Relaxed surfaces of GaTaFe2 (Fm-3m)

Miller indices refer to the conventional cell with roughly a = 5.9 Å. A slab's termination, or an adsorbate's site, needn't be the most stable one. Unless it was free, the lattice is the bulk crystal's, which may come from another functional.

A (110) slab (12 Fe, 6 Ga and 6 Ta atoms), relaxed in r2SCAN:
24
Lattice="4.2469 0 0 0 5.9043 0 0 0 25.5173" pbc="T T F"
Fe 0 1.528 7.375
Ga 2.123 2.952 7.444
Fe 0 4.376 7.375
Ta 2.123 0 7.579
Ga 0 0 9.593
Fe 2.123 1.466 9.573
Ta 0 2.952 9.567
Fe 2.123 4.439 9.573
Ta 2.123 0 11.703
Fe 0 1.486 11.688
Ga 2.123 2.952 11.71
Fe 0 4.418 11.688
Ga 0 0 13.807
Fe 2.123 1.466 13.829
Ta 0 2.952 13.814
Fe 2.123 4.438 13.829
Fe 0 1.486 15.944
Ga 2.123 2.952 15.924
Fe 0 4.418 15.944
Ta 2.123 0 15.95
Ta 0 2.952 17.938
Ga 0 0 18.073
Fe 2.123 1.424 18.142
Fe 2.123 4.48 18.142

A (111) slab (12 Fe, 6 Ga and 6 Ta atoms), relaxed in r2SCAN with the first 8 atoms held:
24
Lattice="4.2469 0 0 0 7.2731 0 0 0 24.3811" pbc="T T F"
Fe 2.123 1.115 10.898
Fe 0 4.752 10.898
Ga 0 2.313 11.76
Ga 2.123 5.95 11.76
Fe 2.123 3.512 12.622
Fe 0 7.148 12.622
Ta 2.123 1.073 13.483
Ta 0 4.71 13.483
Fe 2.123 3.574 7.595
Fe 0 7.21 7.595
Ga 2.123 1.14 8.346
Ga 0 4.776 8.346
Fe 0 2.373 8.979
Fe 2.123 6.01 8.979
Ta 2.123 3.548 10.069
Ta 0 7.184 10.069
Fe 0 2.268 14.405
Fe 2.123 5.905 14.405
Ga 2.123 3.463 15.246
Ga 0 7.1 15.246
Fe 2.123 1.026 16.025
Fe 0 4.663 16.025
Ta 0 2.232 16.772
Ta 2.123 5.868 16.772

A (331) slab (32 Fe, 16 Ga and 16 Ta atoms, net moment 1.8 μB), relaxed in r2SCAN:
64
Lattice="4.2469 0 0 0 18.215 0 0 0 25.913" pbc="T T F"
Ta 2.123 16.647 7.685
Fe 0 18.175 7.814
Fe 2.123 9.178 7.935
Ga 2.123 1.368 8.131
Ga 0 10.632 8.165
Fe 0 2.754 8.386
Fe 2.123 11.972 8.422
Ta 2.123 4.197 8.931
Ta 0 13.449 8.894
Fe 0 5.729 9.098
Fe 2.123 14.812 9.224
Ga 2.123 7.076 9.524
Ga 0 16.213 9.528
Fe 0 8.523 9.649
Fe 2.123 17.63 9.837
Ta 0 0.88 10.21
Ta 2.123 10.056 10.235
Fe 2.123 2.325 10.543
Fe 0 11.5 10.554
Ga 0 3.749 10.889
Ga 2.123 12.887 10.935
Fe 2.123 5.169 11.216
Fe 0 14.295 11.22
Ta 0 6.627 11.563
Ta 2.123 15.742 11.607
Fe 2.123 8.073 11.918
Fe 0 17.181 11.919
Ga 2.123 0.387 12.279
Ga 0 9.507 12.261
Fe 0 1.813 12.588
Fe 2.123 10.933 12.635
Ta 2.123 3.251 12.942
Ta 0 12.389 12.971
Fe 0 4.707 13.278
Fe 2.123 13.827 13.325
Ga 0 15.253 13.634
Ga 2.123 6.133 13.652
Fe 0 7.567 13.995
Fe 2.123 16.674 13.994
Ta 2.123 9.013 14.35
Ta 0 18.113 14.306
Fe 2.123 1.345 14.693
Fe 0 10.471 14.697
Ga 0 2.753 14.978
Ga 2.123 11.891 15.024
Fe 2.123 4.14 15.359
Fe 0 13.315 15.37
Ta 0 5.584 15.678
Ta 2.123 14.76 15.703
Fe 0 16.225 16.077
Fe 2.123 7.117 16.264
Ga 0 8.564 16.389
Ga 2.123 17.642 16.385
Fe 0 0.828 16.689
Fe 2.123 9.911 16.815
Ta 2.123 2.191 17.019
Ta 0 11.443 16.982
Fe 0 3.668 17.491
Fe 2.123 12.886 17.527
Ga 2.123 5.008 17.748
Ga 0 14.272 17.782
Fe 0 6.462 17.978
Fe 2.123 15.68 18.099
Ta 0 17.208 18.228

A (210) slab (32 Fe, 16 Ga and 16 Ta atoms), relaxed in r2SCAN:
64
Lattice="6.0061 0 0 0 13.2483 0 0 0 25.6068" pbc="T T F"
Ga 0 9.282 7.566
Ta 3.003 9.41 7.608
Fe 1.574 7.337 8.061
Fe 4.432 7.337 8.061
Fe 1.362 0.802 8.169
Fe 4.644 0.802 8.169
Ga 0 5.307 8.738
Ta 3.003 5.296 8.845
Ta 0 11.903 8.814
Ga 3.003 11.99 8.797
Fe 1.475 3.232 9.311
Fe 4.531 3.232 9.311
Fe 1.526 9.948 9.449
Fe 4.48 9.948 9.449
Ta 0 7.919 10.137
Ta 3.003 1.274 10.183
Ga 3.003 7.946 10.161
Ga 0 1.277 10.278
Fe 1.526 5.906 10.73
Fe 4.48 5.906 10.73
Fe 1.469 12.515 10.786
Fe 4.537 12.515 10.786
Ta 0 3.911 11.415
Ga 3.003 3.895 11.443
Ga 0 10.524 11.498
Ta 3.003 10.55 11.492
Fe 1.497 8.529 12.115
Fe 4.509 8.529 12.115
Fe 1.519 1.916 12.182
Fe 4.487 1.916 12.182
Ga 0 6.531 12.779
Ta 3.003 6.536 12.771
Ta 0 13.154 12.835
Ga 3.003 13.159 12.828
Fe 1.484 4.525 13.424
Fe 4.522 4.525 13.424
Fe 1.506 11.161 13.491
Fe 4.5 11.161 13.491
Ta 0 9.14 14.115
Ga 3.003 9.166 14.108
Ga 0 2.547 14.164
Ta 3.003 2.53 14.192
Fe 1.534 7.174 14.82
Fe 4.472 7.174 14.82
Fe 1.477 0.535 14.877
Fe 4.529 0.535 14.877
Ga 3.003 5.165 15.328
Ta 0 5.167 15.425
Ga 0 11.744 15.446
Ta 3.003 11.771 15.469
Fe 1.477 9.742 16.157
Fe 4.529 9.742 16.157
Fe 1.528 3.21 16.296
Fe 4.478 3.21 16.296
Ta 0 1.145 16.762
Ga 0 7.699 16.81
Ta 3.003 7.787 16.793
Ga 3.003 1.135 16.869
Fe 1.643 5.639 17.438
Fe 4.364 5.639 17.438
Fe 1.429 12.352 17.546
Fe 4.577 12.352 17.546
Ta 0 10.279 17.998
Ga 3.003 10.407 18.041
